Relaxed structures from a DFT study of a free-standing (110) film of 8 cation layers cut from monoclinic (P21/c) HfO2; with 1 H2O taken up on each face per 38 Å² cell

They can include metastable forms, forms that only their symmetry keeps from distorting, and reference structures, such as a clean host or a free molecule. Many lattices were held, and may come from another functional. Learned potentials proposed many of the starting structures, and made any amorphous part.

A film (4 H, 16 Hf and 34 O atoms), relaxed in r2SCAN+rVV10:
54
Lattice="5.2489 0 0 -0.8223 7.2154 0 0 0 30.5" pbc="T T F"
H 2.903 3.7 7.001
O 3.403 4.379 7.464
H 2.356 5.583 8.256
O 0.47 1.981 8.826
O 3.206 1.978 8.83
O 2.082 6.332 8.843
Hf 4.497 3.672 9.03
Hf 4.498 0.415 9.342
O -0.605 5.807 9.334
O 1.043 4.046 10.121
Hf 1.907 2.224 10.394
Hf 1.012 5.989 10.652
O 3.613 3.488 10.797
O 0.63 0.551 10.945
O 3.242 0.468 10.981
O 2.287 5.543 12.337
O -0.326 5.477 12.357
O 1.866 2.663 12.469
Hf 4.523 0.021 12.641
Hf 3.603 3.831 12.805
O 4.484 2.014 13.105
O 1.026 0.299 13.788
Hf 1.064 5.692 14.092
Hf 0.998 2.291 14.269
O 2.83 6.861 14.42
O -0.231 4.056 14.508
O 2.394 3.992 14.578
O 2.281 1.827 15.925
O 4.906 1.764 15.996
O 1.024 6.175 16.084
Hf 3.678 3.529 16.235
Hf 3.611 0.127 16.412
O 3.649 5.52 16.716
O 0.193 3.806 17.398
Hf 1.072 1.988 17.699
Hf 0.153 5.798 17.863
O 2.81 3.156 18.035
O 5.002 0.341 18.147
O 2.389 0.275 18.167
O 1.434 5.35 19.523
O 4.046 5.267 19.559
O 1.062 2.331 19.707
Hf 2.841 7.045 19.852
Hf 2.769 3.594 20.11
O 3.633 1.773 20.383
O 0.032 0.011 21.171
Hf 0.178 5.403 21.161
Hf 0.179 2.146 21.473
O 1.471 3.841 21.674
O 4.206 3.838 21.678
O 1.772 6.702 21.661
H 2.319 0.236 22.247
O 1.275 1.439 23.038
H 1.777 2.119 23.499

A film (4 H, 16 Hf and 34 O atoms), relaxed in r2SCAN+rVV10:
54
Lattice="5.2489 0 0 -0.8223 7.2154 0 0 0 30.8" pbc="T T F"
H 4.027 4.983 7.015
O 3.708 4.28 7.583
H 2.332 5.59 8.553
O 0.537 1.974 9.129
O 3.269 1.998 9.14
O 2.126 6.348 9.128
Hf 4.57 3.673 9.289
Hf 4.553 0.434 9.649
O -0.555 5.831 9.627
O 1.088 4.062 10.392
Hf 1.965 2.244 10.688
Hf 1.047 6.003 10.96
O 3.652 3.529 11.078
O 3.281 0.473 11.276
O 0.675 0.566 11.253
O -0.278 5.492 12.649
O 2.33 5.557 12.636
O 1.91 2.679 12.76
Hf 4.567 0.035 12.939
Hf 3.647 3.844 13.085
O 4.528 2.027 13.396
O 1.071 0.312 14.085
Hf 1.111 5.704 14.391
Hf 1.043 2.305 14.562
O 2.876 6.873 14.718
O -0.186 4.069 14.799
O 2.439 4.004 14.87
O 2.328 1.84 16.218
O 4.953 1.777 16.288
O 1.07 6.187 16.38
Hf 3.723 3.542 16.525
Hf 3.657 0.141 16.708
O 3.695 5.533 17.009
O 0.238 3.818 17.69
Hf 1.118 2.001 17.991
Hf 0.197 5.81 18.158
O 2.856 3.168 18.327
O 5.047 0.355 18.44
O 2.434 0.288 18.462
O 1.479 5.361 19.816
O 4.091 5.28 19.852
O 1.107 2.344 19.999
Hf 2.886 7.057 20.146
Hf 2.814 3.606 20.402
O 3.678 1.784 20.674
O 0.078 0.023 21.463
Hf 0.223 5.415 21.454
Hf 0.225 2.158 21.765
O 4.252 3.849 21.97
O 1.516 3.852 21.966
O 1.817 6.714 21.953
H 2.363 0.248 22.539
O 1.327 1.45 23.326
H 1.829 2.13 23.785
